Relaxed structures from a DFT study of these cases:
- Rh (Fm-3m)
- pseudomorphic Rh on Al(111)

They can include metastable forms and reference structures, such as a clean host or a free molecule. Learned potentials proposed many of the starting structures, and made any amorphous part.

Whole layers (Al8Rh), relaxed in r2SCAN+rVV10 with the first 2 atoms held:
9
Lattice="2.821 0 0 1.4105 2.4431 0 0 0 38.1" pbc="T T F"
Al 1.41 0.814 2
Al 2.821 1.629 4.303
Al 1.411 2.443 6.598
Al 1.41 0.814 8.907
Al 2.821 1.628 11.207
Al 1.411 2.441 13.512
Al 1.411 0.812 15.807
Al 2.821 1.626 18.102
Rh 1.41 2.44 19.921

Whole layers (Al8Rh), relaxed in r2SCAN+rVV10 with the first 2 atoms held:
9
Lattice="2.821 0 0 1.4105 2.4431 0 0 0 38.1" pbc="T T F"
Al 1.41 0.814 2
Al 2.821 1.629 4.303
Al 2.821 0.001 6.596
Al 1.41 0.817 8.903
Al 2.821 1.632 11.201
Al 2.821 0.005 13.5
Al 1.411 0.82 15.791
Al 2.821 1.636 18.096
Rh 1.41 0.822 19.911

Whole layers (Al8Rh), relaxed in PBEsol with the first 2 atoms held:
9
Lattice="2.8386 0 0 1.4193 2.4583 0 0 0 38.337" pbc="T T F"
Al 1.419 0.819 2.012
Al 2.839 1.639 4.33
Al 0 0 6.633
Al 1.419 0.819 8.951
Al 2.838 1.638 11.262
Al 1.419 2.457 13.576
Al 1.419 0.818 15.877
Al 2.838 1.637 18.178
Rh 1.419 2.456 19.983

Whole layers (Al8Rh), relaxed in rev-vdW-DF2 with the first 2 atoms held:
9
Lattice="2.8594 0 0 1.4297 2.4763 0 0 0 38.6185" pbc="T T F"
Al 1.43 0.826 2.027
Al 2.859 1.651 4.362
Al 2.859 0.001 6.676
Al 1.43 0.827 9.005
Al 2.859 1.653 11.33
Al 2.859 0.002 13.656
Al 1.43 0.828 15.964
Al 2.859 1.654 18.267
Rh 2.859 0.003 20.073

Whole layers (Al8Rh), relaxed in RPBE with the first 2 atoms held:
9
Lattice="2.8748 0 0 1.4374 2.4897 0 0 0 38.8269" pbc="T T F"
Al 1.437 0.83 2.038
Al 2.875 1.66 4.385
Al 0 0 6.715
Al 1.437 0.83 9.059
Al 2.875 1.66 11.399
Al 0 0 13.741
Al 1.437 0.83 16.068
Al 2.875 1.66 18.393
Rh 0 0 20.226

Whole layers (Al8Rh2, net moment 1.7 μB), relaxed in r2SCAN+rVV10 with the first 2 atoms held:
10
Lattice="2.821 0 0 1.4105 2.4431 0 0 0 38.1" pbc="T T F"
Al 1.41 0.814 2
Al 2.821 1.629 4.303
Al 2.821 0.006 6.605
Al 1.411 0.825 8.919
Al 2.821 1.645 11.225
Al 2.821 0.021 13.537
Al 1.41 0.841 15.831
Al 2.821 1.659 18.125
Rh 2.821 0.033 20.043
Rh 1.41 0.848 22.18

Whole layers (Al8Rh2, net moment 1.7 μB), relaxed in r2SCAN+rVV10 with the first 2 atoms held:
10
Lattice="2.821 0 0 1.4105 2.4431 0 0 0 38.1" pbc="T T F"
Al 1.41 0.814 2
Al 2.821 1.629 4.303
Al 1.411 2.442 6.603
Al 1.41 0.813 8.916
Al 2.821 1.627 11.22
Al 1.411 2.44 13.531
Al 1.411 0.811 15.821
Al 2.821 1.624 18.121
Rh 1.41 2.439 20.02
Rh 2.821 1.624 22.147

Whole layers (Al8Rh2, net moment 0.6 μB), relaxed in PBEsol with the first 2 atoms held:
10
Lattice="2.8386 0 0 1.4193 2.4583 0 0 0 38.337" pbc="T T F"
Al 1.419 0.819 2.012
Al 2.839 1.639 4.33
Al 1.419 2.458 6.639
Al 1.419 0.819 8.96
Al 2.839 1.638 11.277
Al 1.419 2.457 13.596
Al 1.419 0.818 15.889
Al 2.839 1.637 18.189
Rh 1.419 2.456 20.084
Rh 2.839 1.637 22.174

Whole layers (Al8Rh2, net moment 0.8 μB), relaxed in rev-vdW-DF2 with the first 2 atoms held:
10
Lattice="2.8594 0 0 1.4297 2.4763 0 0 0 38.6185" pbc="T T F"
Al 1.43 0.826 2.027
Al 2.859 1.651 4.362
Al 2.859 0.001 6.682
Al 1.43 0.827 9.018
Al 2.859 1.653 11.35
Al 2.859 0.003 13.684
Al 1.43 0.829 15.985
Al 2.859 1.655 18.29
Rh 2.859 0.004 20.181
Rh 2.859 1.655 22.302

Whole layers (Al8Rh2, net moment 1.2 μB), relaxed in RPBE with the first 2 atoms held:
10
Lattice="2.8748 0 0 1.4374 2.4897 0 0 0 38.8269" pbc="T T F"
Al 1.437 0.83 2.038
Al 2.875 1.66 4.385
Al 2.875 0.001 6.722
Al 1.437 0.831 9.073
Al 2.875 1.661 11.42
Al 2.875 0.002 13.77
Al 1.437 0.833 16.091
Al 2.874 1.663 18.422
Rh 2.874 0.004 20.335
Rh 2.874 1.664 22.5

Whole layers (Al8Rh3, net moment 2.9 μB), relaxed in r2SCAN+rVV10 with the first 2 atoms held:
11
Lattice="2.821 0 0 1.4105 2.4431 0 0 0 38.1" pbc="T T F"
Al 1.41 0.814 2
Al 2.821 1.629 4.303
Al 2.821 0.005 6.6
Al 1.411 0.824 8.908
Al 2.821 1.643 11.211
Al 2.821 0.019 13.518
Al 1.41 0.838 15.81
Al 2.821 1.659 18.107
Rh 2.821 0.034 20
Rh 2.821 1.663 22.195
Rh 2.821 0.035 24.259

Whole layers (Al8Rh3, net moment 1.1 μB), relaxed in r2SCAN+rVV10 with the first 2 atoms held:
11
Lattice="2.821 0 0 1.4105 2.4431 0 0 0 38.1" pbc="T T F"
Al 1.41 0.814 2
Al 2.821 1.629 4.303
Al 2.821 0.001 6.602
Al 1.411 0.816 8.912
Al 2.821 1.632 11.217
Al 2.821 0.004 13.526
Al 1.41 0.818 15.819
Al 2.821 1.634 18.122
Rh 2.821 0.005 20.018
Rh 2.821 1.634 22.188
Rh 1.41 0.819 24.24

Whole layers (Al8Rh3), relaxed in PBEsol with the first 2 atoms held:
11
Lattice="2.8386 0 0 1.4193 2.4583 0 0 0 38.337" pbc="T T F"
Al 1.419 0.819 2.012
Al 2.839 1.639 4.33
Al 0 0 6.637
Al 1.419 0.82 8.957
Al 2.839 1.639 11.276
Al 0 0.001 13.596
Al 1.419 0.82 15.895
Al 2.839 1.639 18.2
Rh 0 0 20.079
Rh 2.839 1.639 22.223
Rh 0 0 24.254

Whole layers (Al8Rh3), relaxed in rev-vdW-DF2 with the first 2 atoms held:
11
Lattice="2.8594 0 0 1.4297 2.4763 0 0 0 38.6185" pbc="T T F"
Al 1.43 0.826 2.027
Al 2.859 1.651 4.362
Al 1.43 2.476 6.682
Al 1.43 0.824 9.016
Al 2.859 1.649 11.352
Al 1.43 2.473 13.688
Al 1.43 0.822 15.997
Al 2.859 1.648 18.307
Rh 1.43 2.473 20.184
Rh 2.859 1.648 22.354
Rh 1.43 2.473 24.405

Whole layers (Al8Rh3, net moment 0.7 μB), relaxed in RPBE with the first 2 atoms held:
11
Lattice="2.8748 0 0 1.4374 2.4897 0 0 0 38.8269" pbc="T T F"
Al 1.437 0.83 2.038
Al 2.875 1.66 4.385
Al 1.437 2.489 6.719
Al 1.437 0.829 9.067
Al 2.875 1.658 11.415
Al 1.437 2.488 13.764
Al 1.437 0.828 16.09
Al 2.875 1.658 18.42
Rh 1.437 2.488 20.323
Rh 2.875 1.658 22.532
Rh 1.437 2.488 24.614

Whole layers (Al8Rh), relaxed in r2SCAN+rVV10 with the first 2 atoms held:
9
Lattice="2.821 0 0 1.4105 2.4431 0 0 0 38.1" pbc="T T F"
Al 1.41 0.814 2
Al 2.821 1.629 4.303
Al 2.821 0.001 6.587
Al 1.41 0.815 8.89
Al 2.821 1.63 11.19
Al 2.821 0.002 13.479
Al 1.41 0.817 15.773
Rh 2.821 1.632 17.715
Al 2.821 0.003 19.688

Whole layers (Al8Rh), relaxed in r2SCAN+rVV10 with the first 2 atoms held:
9
Lattice="2.821 0 0 1.4105 2.4431 0 0 0 38.1" pbc="T T F"
Al 1.41 0.814 2
Al 2.821 1.629 4.303
Al 0 0 6.589
Al 1.41 0.814 8.893
Al 2.821 1.629 11.195
Al 0 0 13.486
Al 1.41 0.814 15.791
Rh 2.821 1.629 17.725
Al 1.41 0.814 19.685

Whole layers (Al8Rh), relaxed in PBEsol with the first 2 atoms held:
9
Lattice="2.8386 0 0 1.4193 2.4583 0 0 0 38.337" pbc="T T F"
Al 1.419 0.819 2.012
Al 2.839 1.639 4.33
Al 0 0 6.627
Al 1.419 0.819 8.943
Al 2.839 1.639 11.26
Al 1.419 2.458 13.561
Al 1.419 0.819 15.875
Rh 2.839 1.638 17.795
Al 1.419 0.818 19.738

Whole layers (Al8Rh), relaxed in rev-vdW-DF2 with the first 2 atoms held:
9
Lattice="2.8594 0 0 1.4297 2.4763 0 0 0 38.6185" pbc="T T F"
Al 1.43 0.826 2.027
Al 2.859 1.651 4.362
Al 0 0 6.672
Al 1.43 0.825 9.006
Al 2.859 1.65 11.341
Al 1.43 2.476 13.655
Al 1.43 0.824 15.976
Rh 2.859 1.65 17.897
Al 1.43 0.824 19.849

Whole layers (Al8Rh), relaxed in RPBE with the first 2 atoms held:
9
Lattice="2.8748 0 0 1.4374 2.4897 0 0 0 38.8269" pbc="T T F"
Al 1.437 0.83 2.038
Al 2.875 1.66 4.385
Al 0 0 6.71
Al 1.437 0.83 9.056
Al 2.875 1.66 11.404
Al 2.875 0.001 13.733
Al 1.437 0.831 16.073
Rh 2.875 1.661 18.023
Al 1.437 0.831 20.002
